Relaxed crystal structures

Nb3Pb (Pm-3n), relaxed in r2SCAN:
{"group": "Pm-3n", "cell": {"a": 5.352}, "sites": [["Nb", "6c", 0.25, 0, 0.5], ["Pb", "2a", 0, 0, 0]]}

Nb3Tl (Pm-3n), relaxed in r2SCAN:
{"group": "Pm-3n", "cell": {"a": 5.324}, "sites": [["Nb", "6c", 0.25, 0, 0.5], ["Tl", "2a", 0, 0, 0]]}

ZrNb3 (Pm-3n), relaxed in r2SCAN:
{"group": "Pm-3n", "cell": {"a": 5.382}, "sites": [["Nb", "6c", 0.25, 0, 0.5], ["Zr", "2a", 0, 0, 0]]}

Nb3Hg (Pm-3n), relaxed in r2SCAN:
{"group": "Pm-3n", "cell": {"a": 5.279}, "sites": [["Nb", "6c", 0.25, 0, 0.5], ["Hg", "2a", 0, 0, 0]]}
